Relaxed structures: amorphous P15Ge5Te45S35

A learned potential made each cell by melting and quenching, and DFT then relaxed it at 0 K.

A cell of the glass, with its volume free (Ge5P14S34Te44), relaxed in r2SCAN+rVV10:
97
Lattice="14.5123 0 0 0 14.5123 0 0 0 14.5123" pbc="T T T"
Te 4.026 14.292 0.156
P 13.498 6.002 0.349
S 2.165 3.592 0.471
Te 2.01 12.305 0.537
S 8.281 5.917 0.587
Te 7.104 11.576 0.659
S 12.052 7.225 0.798
S 0.922 6.649 1.039
Ge 6.137 6.391 1.113
P 8.426 3.927 1.215
S 13.234 4.1 1.151
Te 9.245 14.294 1.239
Te 13.207 13.835 1.292
P 6.315 3.194 1.54
Te 14.312 10.342 1.832
Te 2.252 1.544 1.973
P 1.893 5.005 1.972
Te 11.445 1.255 2.099
S 6.078 8.352 2.163
Te 9.676 11.669 2.245
Te 5.739 13.204 2.383
S 5.375 4.815 2.464
S 6.324 1.772 2.862
S 9.444 3.638 2.853
P 14.487 4.3 2.891
Te 1.855 13.193 3.193
S 0.167 2.352 3.436
Te 12.399 12.048 3.396
S 9.078 8.217 3.557
Te 4.001 11.539 3.806
P 7.076 7.772 3.989
S 13.884 5.576 4.224
Te 10.102 6.281 4.75
Te 10.336 13.984 4.902
S 6.34 9.478 5.115
S 4.059 6.747 5.349
S 1.519 9.435 5.325
Te 11.949 3.377 5.549
S 6.29 4.081 5.609
S 2.434 3.719 5.717
P 0.482 11.216 5.808
P 8.019 3.002 6.27
Te 11.867 7.651 6.302
S 4.01 0.619 6.634
S 7.152 1.029 6.627
Ge 5.298 8.12 6.592
Te 10.319 11.951 6.795
S 2.097 12.256 6.786
Ge 3.053 5.448 6.907
Te 10.911 1.235 7.019
Te 1.91 1.729 7.238
Ge 1.982 8.73 7.424
P 13.687 10.433 7.4
S 7.071 7.16 7.543
Te 13.726 3.858 7.581
Ge 6.336 5.068 7.594
S 1.317 6.618 7.718
P 5.478 1.623 7.767
Te 5.268 12.418 8.026
Te 12.906 12.785 7.961
Te 10.247 8.944 8.1
S 4.078 9.179 8.124
S 8.062 3.822 8.269
S 4.381 5.137 8.7
S 0.585 9.783 8.849
Te 1.337 13.477 8.764
Te 7.36 10.981 9.021
P 5.916 0.017 9.28
Te 12.056 5.113 9.313
Te 8.358 0.212 9.738
Te 9.36 7.439 10.265
Te 10.974 2.867 10.655
Te 12.902 0.997 10.781
S 1.088 4.101 10.781
Te 10.968 11.166 10.95
S 4.97 0.175 11.036
Te 3.162 2.86 11.02
Te 2.07 7.333 11.23
S 5.816 8.315 11.388
S 7.426 4.707 11.684
Te 6.747 10.815 11.683
Te 2.576 11.27 11.823
Te 14.087 11.45 11.8
Te 2.039 0.556 12.205
Te 10.743 8.742 12.303
Te 7.768 13.656 12.302
P 7.39 2.966 12.546
P 1.183 5.347 12.505
S 13.593 5.767 12.764
Te 10.361 12.959 13.049
Te 14.197 1.507 13.247
P 5.275 8.438 13.327
Te 2.644 8.991 13.375
S 4.812 6.429 13.827
Te 13.436 9.59 13.79
S 9.065 2.816 14.121
S 5.641 2.899 14.147

A cell of the glass, with its volume free (Ge5P16S36Te46), relaxed in r2SCAN+rVV10:
103
Lattice="14.6485 0 0 0 14.6485 0 0 0 14.6485" pbc="T T T"
Te 8.994 5.928 0.215
P 4.672 11.447 0.3
Te 10.707 12.838 0.28
Te 13.97 0.432 0.439
Te 3.506 14.422 0.359
Te 5.96 3.377 0.672
S 2.719 10.775 0.95
S 7.158 13.316 0.928
S 2.495 4.65 1.227
P 1 5.952 1.409
Te 12.67 11.179 1.43
P 1.911 12.717 1.366
Te 9.35 1.798 1.605
Te 5.574 14.598 2.173
S 1.869 7.642 2.319
Te 8.686 8.276 2.345
S 14.478 4.849 2.821
S 12.901 7.932 2.767
Te 10.342 14.068 2.85
S 11.089 5.197 3.076
S 5.142 9.339 3.108
Te 13.518 14.457 3.116
S 7.624 4.586 3.448
Te 6.383 7.103 3.422
P 12.817 5.989 3.512
Te 8.482 10.842 3.461
Ge 0.249 8.428 3.668
S 0.423 10.639 3.735
Te 3.558 2.76 3.891
Te 1.551 14.164 4.041
Te 11.061 11.128 4.169
Te 3.346 5.44 4.658
S 3.873 11.82 4.782
Te 10.297 2.636 4.932
P 4.843 9.889 5.091
P 8.191 4.227 5.377
Ge 1.972 10.834 5.384
P 13.138 6.26 5.736
S 0.224 7.535 5.71
Te 5.124 1.687 5.752
S 9.216 6.127 5.84
S 3.028 8.897 5.757
S 8.215 14.228 5.933
S 14.044 4.376 5.98
Te 0.897 1.234 6.189
P 9.52 1.069 6.73
S 6.976 11.546 6.74
P 11.535 14.599 6.775
S 3.219 5.119 7.02
S 0.874 11.966 6.981
P 6.034 7.203 7.06
Te 3.114 0.414 7.457
P 8.2 6.779 7.551
S 9.099 8.698 7.635
S 11.268 12.708 7.695
P 7.984 13.132 7.769
Te 5.496 4.922 7.935
S 8.762 2.128 8.178
Ge 7.322 9.94 8.279
Te 14.186 4.143 8.419
S 12.357 0.79 8.537
Te 12.806 9.462 8.65
S 5.716 8.477 8.731
Ge 0.461 10.555 8.676
S 6.324 14.18 8.726
Te 11.508 4.375 8.898
S 4.029 11.708 8.892
S 2.123 9.045 8.961
S 8.334 5.671 9.161
P 11.557 13.754 9.579
Te 3.192 2.544 9.67
Ge 5.812 12.418 10.017
S 7.588 11.026 10.205
P 2.954 10.49 10.284
S 9.844 14.073 10.499
Te 13.753 7.653 10.587
S 1.149 11.562 10.584
S 13.001 12.957 10.669
Te 2.94 6.564 10.795
Te 7.106 2.199 10.891
Te 11.511 6.233 11.054
Te 2.313 0.551 11.388
Te 14.32 1.312 11.655
Te 11 11.189 12.085
S 5.525 12.999 12.143
Te 8.988 3.656 12.173
Te 3.181 4.175 12.169
Te 10.989 1.613 12.49
P 4.826 9.587 12.494
Te 7.185 6.445 12.8
P 3.954 11.659 12.814
Te 2.7 8.266 12.968
Te 5.264 1.929 13.092
Te 14.58 3.74 13.089
Te 9.141 9.456 13.426
Te 13.135 10.014 13.378
Te 8.45 0.207 14.128
Te 11.163 7.739 14.141
Te 12.177 3.116 14.549
Te 4.987 5.826 14.476
S 14.599 6.469 14.452
S 5.646 9.602 14.481
S 0.521 12.916 14.475

A cell of the glass, with its volume free (Ge5P14S34Te44), relaxed in r2SCAN+rVV10:
97
Lattice="14.3245 0 0 0 14.3245 0 0 0 14.3245" pbc="T T T"
Te 8.489 6.099 0.055
P 5.777 10.897 0.062
S 6.263 12.884 0.152
S 1.076 6.185 0.453
S 4.747 6.756 0.779
Te 14.194 9.895 0.938
S 1.484 0.078 1.291
Ge 3.732 8.721 1.308
Te 9.237 11.282 1.464
P 1.459 2.188 1.683
Te 10.556 5.162 1.814
S 4.9 10.503 1.935
S 6.047 4.172 2.286
S 13.803 2.564 2.499
Te 11.038 13.045 2.632
P 4.829 5.867 2.684
Ge 1.569 6.396 2.667
Te 9.182 2.9 2.839
Te 12.424 9.131 2.819
S 2.281 8.505 2.967
S 3.082 4.831 3.187
Ge 2.392 13.894 3.295
S 4.62 13.953 3.278
P 13.914 0.819 3.724
S 1.621 11.83 3.693
Te 8.238 7.666 3.878
Te 8.233 10.364 3.859
P 7.35 4.26 3.998
S 5.343 7.083 4.087
S 14.301 6.299 4.212
S 7.812 0.862 4.404
Te 12.167 11.327 4.523
S 1.491 1.105 4.664
Te 10.661 6.524 4.778
S 12.515 1.155 5.244
Te 11.638 3.467 5.209
P 7.042 2.451 5.344
S 4.599 10.342 5.397
Ge 4.962 14.087 5.493
P 0.723 4.784 5.569
Ge 2.694 11.477 5.614
S 5.09 1.98 6.018
S 6.682 12.835 6.219
S 13.251 4.536 6.683
S 3.197 6.916 6.74
S 3.171 13.392 6.69
S 8.021 3.357 6.831
S 1.277 10.198 6.795
Te 12.654 8.641 7.039
P 5.509 11.256 7.119
Te 10.033 11.974 7.052
S 6.64 6.741 7.179
S 7.162 9.911 7.31
P 1.396 6.011 7.383
Te 10.166 7.488 7.455
Te 4.69 5.172 7.595
Te 10.344 0.219 7.746
Te 0.124 1.423 8.297
P 6.067 8.372 8.346
Te 13.845 13.022 8.344
S 2.137 4.35 8.381
P 2.382 10.026 8.618
Te 7.84 1.12 8.849
Te 10.383 4.905 9.088
Te 10.281 10.679 9.538
S 1.251 8.619 9.613
Te 13.159 9.604 9.596
Te 3.868 0.746 9.887
Te 1.673 12.216 9.872
Te 12.81 5.59 10.074
Te 5.475 2.935 10.346
Te 7.689 8.356 10.328
Te 10.454 2.147 10.531
Te 7.434 13.22 10.569
Te 1.26 1.541 10.774
S 4.517 10.703 11.135
Te 3.979 7.076 11.216
Te 2.311 4.935 11.529
Te 6.62 6.079 11.482
Te 9.958 12.787 11.538
Te 12.726 2.918 12.035
Te 13.624 13.083 12.247
Te 9.137 3.686 12.701
Te 12.481 6.626 12.76
Te 6.452 2.52 13.027
Te 12.731 10.587 12.997
P 3.987 10.848 12.997
P 4.708 13.822 13.007
Te 10.24 8.041 13.228
S 3 12.57 13.584
S 2.749 9.301 13.669
S 7.087 9.584 13.82
S 4.227 1.244 13.918
Te 9.751 0.272 14.03
Te 12.426 0.755 13.982
S 1.048 2.913 14.044
P 2.367 4.609 14.135

A cell of the glass, with its volume free (Ge5P16S36Te46), relaxed in r2SCAN+rVV10:
103
Lattice="14.7114 0 0 0 14.7114 0 0 0 14.7114" pbc="T T T"
Te 1.354 13.89 0.063
Te 9.171 12.561 0.224
Te 4.154 0.758 0.276
Te 0.412 5.958 0.299
Te 3.224 11.712 0.346
Te 6.623 2.076 0.447
S 13.26 2.302 0.362
Te 6.374 12.556 0.558
P 5.494 6.35 0.66
Te 0.189 10.152 1.017
S 9.892 1.468 1.237
S 7.402 6.225 1.495
S 9.926 8.229 1.593
Ge 11.666 2.633 1.918
P 7.821 8.361 1.905
P 3.703 5.923 1.959
Te 12.46 10.755 2.153
S 10.955 4.738 2.266
Te 12.994 13.392 2.588
S 4.107 4.081 2.68
S 0.922 1.252 3.046
Te 9.512 13.033 3.028
Te 6.892 1.819 3.148
S 2.713 13.222 3.34
S 14.383 4.375 3.44
Te 3.843 9.878 3.393
S 12.686 7.518 3.598
Te 1.148 9.683 3.623
Te 6.943 13.737 3.617
Te 4.695 7.297 3.816
S 12.036 1.696 3.924
Ge 12.401 5.301 3.851
S 7.99 8.644 3.959
Ge 14.151 2.31 4.34
P 1.642 14.474 4.434
P 8.875 6.655 4.544
Te 3.869 1.482 4.932
S 7.433 5.481 5.092
Te 13.998 13.42 5.148
P 13.023 7.991 5.599
Te 3.5 4.173 5.72
S 11.473 4.926 5.916
Te 9.063 2.044 6.047
S 13.026 9.848 6.051
S 14.626 6.754 6.172
S 14.482 2.866 6.487
S 9.661 7.805 6.545
Te 11.051 12.998 6.489
P 11.414 6.87 6.647
S 2.743 7.898 6.749
Te 4.99 11.652 6.948
Te 5.051 0.314 7.017
Te 8.77 11.461 7.043
S 5.79 9.301 7.349
Te 7.05 2.93 7.723
Te 10.536 0.614 7.917
P 1.434 8.868 8.123
Te 1.372 12.42 8.058
Te 14.035 1.185 8.154
S 8.247 5.053 8.209
P 14.138 6.103 8.205
P 4.332 8.1 8.195
Te 2.696 3.925 8.35
S 12.168 7.051 8.544
Te 1.93 0.395 8.68
Te 9.67 10.143 9.247
Te 13.591 12.199 9.169
Te 7.805 13.838 9.202
S 3.091 9.463 9.32
S 0.638 7.263 9.438
S 10.737 3.743 9.733
Te 5.425 12.358 9.657
Te 4.929 4.219 9.957
P 8.823 4.662 10.176
S 9.477 6.659 10.668
Te 10.112 12.21 11.097
S 6.4 7.767 11.19
Te 7.61 0.922 11.339
Te 4.962 1.794 11.386
Te 14.472 11.225 11.631
S 12.675 1.607 11.805
Ge 11.601 3.598 11.785
S 2.813 6.883 11.833
S 13.038 5.31 12.024
Te 1.834 2.417 12.074
Te 1.096 14.334 12.105
P 8.068 6.912 12.23
Te 11.885 10.361 12.274
Te 3.819 10.927 12.541
Te 6.577 11.614 12.584
Ge 4.84 7.062 12.654
S 8.999 8.609 13.169
S 10.083 3.62 13.434
Te 1.392 8.044 13.544
P 12.172 1.006 13.744
S 5.462 5.134 13.681
P 10.01 1.506 13.87
S 12.42 13.812 13.958
P 12.795 5.633 14.11
S 12.165 7.666 14.242
P 10.072 7.238 14.43
S 5.104 8.242 14.589
Te 2.435 2.919 14.702

A cell of the glass, with its volume free (Ge5P14S34Te44), relaxed in r2SCAN+rVV10:
97
Lattice="14.3662 0 0 0 14.3662 0 0 0 14.3662" pbc="T T T"
S 2.689 13.092 0.121
S 2.778 2.057 0.344
S 11.967 9.186 0.402
Te 10.031 4.679 0.527
S 1.788 4.898 0.827
Te 6.346 9.079 0.927
Ge 14.052 8.869 1.207
S 10.335 13.777 1.237
Ge 11.693 1.548 1.496
S 5.296 0.097 2.05
S 13.879 0.642 2.068
S 0.171 10.766 2.232
Te 8.765 8.905 2.304
Te 5.974 2.38 2.441
S 14.047 7.156 2.616
P 12.499 11.309 2.774
Te 5.28 5.834 3.013
S 5.614 11.446 3.089
S 12.951 3.619 3.209
P 0.218 2.17 3.287
Te 9.364 4.573 3.288
S 3.074 8.696 3.372
S 2.153 12.375 3.739
Te 8.85 1.922 3.78
P 5.566 13.28 3.787
Te 3.89 3.608 3.907
S 11.757 9.585 3.878
Ge 1.2 7.731 4.219
S 11.123 1.028 4.464
S 12.882 12.335 4.621
Ge 2.485 10.361 4.718
P 3.529 13.552 4.771
Te 7.963 9.436 4.91
S 2.891 1.012 5.039
P 12.196 2.754 5.038
S 6.818 13.997 5.11
Te 9.336 11.967 5.346
S 14.03 1.712 5.375
Te 1.155 5.513 5.526
Te 6.042 6.772 5.517
Te 12.726 6.476 5.604
S 0.645 9.433 5.587
P 11.722 10.822 5.603
S 4.057 10.612 6.319
Te 8.198 5.218 6.359
Te 9.97 7.909 6.423
Te 6.562 2.786 6.652
P 3.544 12.579 6.796
S 1.429 12.574 7.214
Te 4.379 4.713 7.743
Te 9.719 0.669 7.776
Te 8.12 11.412 7.868
S 4.675 13.407 8.104
Te 12.173 6.514 8.269
Te 2.77 7.08 8.292
Te 11.329 3.782 8.443
Te 0.413 3.011 8.614
Te 3.038 2.305 8.707
S 6.282 7.882 8.85
Te 12.494 9.837 8.914
Te 7.638 2.085 9.089
Te 1.201 13.916 9.188
Te 10.203 12.876 9.355
Te 0.718 9.464 9.933
Te 4.201 10.271 9.893
P 4.528 7.723 10.037
Te 7.792 6.165 10.053
Te 5.506 4.649 10.508
Te 10.402 9.055 10.618
Te 7.024 10.242 10.704
S 12.23 14.178 10.806
S 14.284 3.747 10.964
Te 10.396 4.34 11.042
Te 6.366 13.962 11.001
Te 0.865 11.912 11.257
P 1.821 3.849 11.84
S 2.192 5.926 11.937
Te 11.718 6.658 11.924
S 1.132 0.632 12.163
S 9.344 0.887 12.151
P 11.246 0.459 12.442
Te 3.456 11.563 12.492
Te 5.013 1.253 12.662
Te 6.676 11.914 12.911
S 10.405 11.439 13.009
Te 6.996 7.467 13.164
P 12.37 10.604 13.158
P 2.689 0.428 13.369
S 12.463 1.686 13.492
Ge 0.889 6.34 13.7
Te 8.015 3.271 13.781
Te 5.79 5.044 13.759
S 13.205 5.553 13.764
P 11.202 13.167 13.933
P 1.107 3.263 14.005
S 1.247 8.535 14.029
S 13.135 12.442 14.085

A cell of the glass, with its volume free (Ge5P16S36Te46), relaxed in r2SCAN+rVV10:
103
Lattice="14.6195 0 0 0 14.6195 0 0 0 14.6195" pbc="T T T"
P 14.468 0.681 0.101
S 3.237 2.381 0.106
S 6.091 0.284 0.179
Te 11.98 5.837 0.317
Te 6.489 12.091 0.435
Te 6.717 9.243 0.932
S 13.873 2.615 0.987
Te 10.518 10.874 1.016
Te 13.656 8.581 1.414
Te 10.133 1.661 1.53
S 4.151 5.761 1.494
Te 1.335 6.963 1.831
Te 10.127 7.183 1.859
Te 2.778 9.423 1.854
Te 3.896 12.32 1.92
S 0.427 14.371 1.977
Te 8.327 5.036 2.175
Te 5.216 0.512 2.653
Ge 14.455 1.67 2.896
Te 11.548 12.734 2.889
Te 9.187 14.228 3.048
Te 14.363 10.588 3.202
Te 5.801 3.176 3.403
Te 10.265 3.616 3.522
Te 7.979 10.735 3.611
S 1.752 2.46 3.714
Te 4.189 8.752 4.314
S 12.778 1.534 4.409
Te 11.849 10.146 4.466
S 13.882 5.185 4.645
Te 5.397 11.202 4.562
S 2.968 5.718 4.704
Te 7.255 6.628 4.766
Ge 1.261 4.253 4.912
P 14.42 7.288 4.957
S 7.214 2.373 5.214
S 4.286 0.608 5.286
S 12.577 7.847 5.655
S 7.248 13.707 5.922
Te 9.62 5.964 6.029
S 1.205 14.588 5.961
P 6.109 0.78 6.063
Te 9.107 10.204 6.115
Ge 13.663 0.627 6.26
S 12.444 13.403 6.601
P 2.579 5.999 6.789
S 0.938 7.352 6.84
P 1.784 11.268 6.859
Te 6.148 8 7.033
S 14.369 10.688 6.964
S 1.759 4.057 7.088
P 9.097 3.959 7.537
P 1.17 13.293 7.594
S 13.633 2.109 7.942
S 5.263 11.991 7.971
S 6.058 1.1 8.132
P 13.514 12.334 8.142
P 11.538 2.038 8.279
Te 5.453 5.606 8.258
S 9.151 13.496 8.372
Ge 6.857 13.621 8.371
S 11.028 4.092 8.48
Te 11.053 10.819 8.591
S 2.5 10.55 8.774
S 2.565 13.905 9.005
Te 11.341 8.16 9.15
P 3.761 12.094 9.406
Te 7.847 4.974 9.493
S 3.712 3.068 9.659
Te 14.036 7.742 9.842
S 12.511 14.206 10.314
P 11.647 1.371 10.44
P 9.053 13.664 10.433
Te 0.075 4.523 10.734
Te 2.341 6.101 10.746
P 9.374 1.23 10.751
S 7.039 13.453 10.766
Te 5.409 8 11.175
Te 7.721 9.575 11.266
S 4.221 11.938 11.262
P 3.117 2.48 11.41
Te 10.344 11.702 11.513
Te 0.284 12.458 11.481
S 3.825 0.529 11.735
S 1.064 2.408 11.726
S 12.346 2.717 11.738
Te 11.084 6.547 12.387
Te 13.647 8.653 12.463
Te 9.594 3.845 12.644
Te 1.376 10.17 12.556
S 9.062 1.339 12.781
S 5.963 3.136 12.82
Te 7.12 5.334 13.089
P 3.967 3.591 13.172
Te 1.675 6.426 13.505
Te 8.868 8.321 13.515
Te 4.501 8.814 13.746
Te 13.634 12.332 13.939
Ge 3.992 0.38 13.989
P 4.172 6.105 14.142
Te 9.283 12.801 14.066
S 12.561 14.463 14.25
S 2.827 13.178 14.437
